Relaxed crystal structures

CeRe4Al2 (Cmmm), relaxed in PBE:
{"group": "Cmmm", "cell": {"a": 4.265, "b": 14.136, "c": 4.258}, "sites": [["Ce", "2a", 0, 0, 0], ["Re", "4i", 0, 0.3005, 0], ["Re", "4j", 0, 0.1985, 0.5], ["Al", "4j", 0, 0.4092, 0.5]]}

CeTc4P2 (Cmmm), relaxed in PBE:
{"group": "Cmmm", "cell": {"a": 4.075, "b": 13.597, "c": 4.021}, "sites": [["Ce", "2a", 0, 0, 0], ["Tc", "4i", 0, 0.3082, 0], ["Tc", "4j", 0, 0.1837, 0.5], ["P", "4j", 0, 0.4117, 0.5]]}

CeRe4P2 (Cmmm), relaxed in PBE:
{"group": "Cmmm", "cell": {"a": 4.075, "b": 13.763, "c": 4.043}, "sites": [["Ce", "2a", 0, 0, 0], ["Re", "4i", 0, 0.3084, 0], ["Re", "4j", 0, 0.1823, 0.5], ["P", "4j", 0, 0.4127, 0.5]]}
